Relaxed point defects in CuMg4O5 (I4/mmm)

Each is one defect in a periodic cell, named by the atoms that it adds and removes. Nearby atoms may have rearranged, and its site needn't be the most stable one. Unless it was free, the lattice is the bulk crystal's, which may come from another functional.

One O vacancy (Cu10Mg40O49, net moment 8 μB), relaxed in r2SCAN:
99
Lattice="-8.9522 2.9841 0 -2.9841 -8.9522 0 7.4602 4.4761 10.4378" pbc="T T T"
O -4.42 -7.554 0
O -7.448 -7.264 0
Cu -2.984 -5.968 0
Cu -8.887 -5.917 -0.001
Cu -6.02 -5.903 0
O -10.246 -4.488 -0.001
O -4.674 -4.464 0.001
O -1.548 -4.382 0
Cu -8.9 -3.049 0
Cu -6.034 -3.035 0.001
Cu -3.003 -2.955 0
O -7.472 -1.688 0
O -1.492 -1.492 0
O -4.383 -1.436 0
Cu -8.981 -0.018 0
Cu -5.968 0 0
Cu -2.955 0.018 0
O -7.554 1.436 0
Cu -8.933 2.955 0
Mg -1.485 -7.464 2.047
Mg -4.482 -4.471 2.049
Mg -1.5 -4.473 2.039
Mg -7.464 -1.497 2.049
Mg -4.473 -1.485 2.04
Mg -1.493 -1.493 2.033
Mg -7.462 1.483 2.038
Mg -4.472 1.497 2.048
Mg -1.486 1.49 2.038
O -2.984 -5.967 2.068
O -5.986 -5.94 2.089
O -8.934 -3.01 2.089
O -5.995 -3.001 2.091
O -3.008 -2.986 2.1
O 0.001 -3.007 2.1
O -5.967 -0.001 2.069
O -2.986 0.022 2.1
O 0.023 0.001 2.098
O -5.94 3.002 2.089
Mg -7.46 -4.475 2.182
Mg -2.984 -5.966 4.167
Mg -0.007 -5.958 4.19
O -7.46 -4.475 4.204
O -4.481 -4.478 4.173
O -1.494 -4.482 4.165
Mg -5.961 -2.976 4.194
Mg -2.987 -2.985 4.169
Mg -0.002 -2.987 4.168
O -7.458 -1.495 4.173
O -4.482 -1.491 4.168
O -1.494 -1.493 4.16
O 1.499 -1.496 4.16
Mg -5.966 -0.001 4.169
Mg -2.985 0.001 4.168
Mg 0.001 -0.002 4.158
O -4.477 1.496 4.171
O -1.491 1.5 4.16
O 1.498 1.495 4.165
Mg -5.973 2.976 4.188
Mg -2.979 2.978 4.19
Mg -1.499 -1.5 6.243
Mg 1.499 -1.502 6.248
O 0 -0.001 6.234
Mg -1.498 1.498 6.248
Mg 1.497 1.501 6.25
Mg -1.495 -4.475 6.269
Mg 1.494 -4.473 6.27
O -5.966 -2.983 6.278
O -2.979 -2.985 6.27
O -0.002 -2.981 6.264
Mg -4.474 -1.491 6.268
O -5.966 0.006 6.272
O -2.98 0.002 6.265
O 2.978 -0.003 6.272
Mg -4.476 1.49 6.271
O -2.985 2.976 6.278
O 0.001 2.98 6.267
O 2.977 2.988 6.277
Mg -4.477 4.478 6.28
Mg -1.491 4.475 6.27
O 1.491 -4.453 8.338
O -4.453 -1.49 8.338
O -1.465 -1.475 8.347
O 1.474 -1.466 8.349
Mg 0 -0.001 8.256
O -1.474 1.464 8.348
O 1.464 1.475 8.349
O 4.453 1.491 8.34
O -1.49 4.454 8.338
Mg -2.987 -2.991 8.398
Mg 0.004 -2.979 8.389
Mg 2.992 -2.987 8.398
Mg -2.978 -0.005 8.389
Mg 2.977 0.004 8.391
O -4.476 1.491 8.369
Mg -2.991 2.986 8.399
Mg -0.005 2.979 8.39
Mg 2.986 2.993 8.399
O 1.491 4.477 8.368
Mg -2.983 5.969 8.405
